Relaxed structures from a DFT study of one O2 molecule on free-standing pristine monolayer 1H-MoS2

They can include metastable forms, forms that only their symmetry keeps from distorting, and reference structures, such as a clean host or a free molecule. Many lattices were held, and may come from another functional. Learned potentials proposed many of the starting structures, and made any amorphous part.

A sheet (27 Mo, 2 O and 54 S atoms, net moment 2 μB), relaxed in r2SCAN+rVV10:
83
Lattice="14.2902 8.2505 0 -14.2902 8.2505 0 0 0 17" pbc="T T F"
S -3.166 3.656 5.395
S 0.008 3.657 5.395
S 3.184 3.658 5.393
S -7.931 6.407 5.394
S -4.755 6.407 5.394
S -1.579 6.407 5.395
S 1.596 6.407 5.394
S 4.772 6.407 5.393
S 7.948 6.407 5.393
S -12.695 9.158 5.395
S -9.518 9.157 5.394
S -6.343 9.158 5.393
S -3.166 9.157 5.393
S 0.009 9.157 5.394
S 3.185 9.158 5.393
S 6.361 9.158 5.393
S 9.537 9.158 5.394
S 12.712 9.158 5.395
S -7.931 11.908 5.393
S -4.755 11.908 5.393
S -1.58 11.907 5.393
S 1.597 11.907 5.393
S 4.772 11.909 5.394
S 7.948 11.908 5.394
S -3.167 14.659 5.393
S 0.008 14.659 5.394
S 3.183 14.659 5.395
Mo 0.008 1.824 6.955
Mo -4.755 4.574 6.954
Mo -1.579 4.574 6.954
Mo 1.596 4.574 6.954
Mo 4.772 4.574 6.953
Mo -9.519 7.324 6.954
Mo -6.343 7.324 6.953
Mo -3.167 7.324 6.953
Mo 0.008 7.324 6.954
Mo 3.184 7.324 6.952
Mo 6.36 7.324 6.952
Mo 9.535 7.324 6.953
Mo -11.106 10.075 6.953
Mo -7.93 10.075 6.953
Mo -4.755 10.075 6.952
Mo -1.579 10.074 6.953
Mo 1.596 10.074 6.953
Mo 4.772 10.074 6.953
Mo 7.948 10.074 6.953
Mo 11.124 10.074 6.955
Mo -6.343 12.825 6.953
Mo -3.167 12.825 6.952
Mo 0.008 12.824 6.952
Mo 3.184 12.825 6.954
Mo 6.36 12.825 6.954
Mo -1.579 15.575 6.953
Mo 1.596 15.575 6.955
S -3.167 3.657 8.514
S 0.009 3.657 8.514
S 3.184 3.657 8.513
S -7.931 6.408 8.514
S -4.755 6.408 8.513
S -1.58 6.407 8.513
S 1.597 6.408 8.512
S 4.772 6.408 8.512
S 7.947 6.408 8.512
S -12.693 9.159 8.512
S -9.518 9.158 8.513
S -6.342 9.158 8.512
S -3.168 9.158 8.512
S 0.009 9.158 8.513
S 3.185 9.157 8.512
S 6.36 9.157 8.512
S 9.535 9.157 8.513
S 12.712 9.157 8.515
S -7.93 11.908 8.512
S -4.755 11.908 8.511
S -1.58 11.908 8.512
S 1.596 11.908 8.512
S 4.772 11.907 8.513
S 7.948 11.907 8.513
S -3.168 14.658 8.512
S 0.007 14.656 8.511
S 3.184 14.658 8.514
O -13.751 8.06 11.607
O 1.455 15.499 11.579
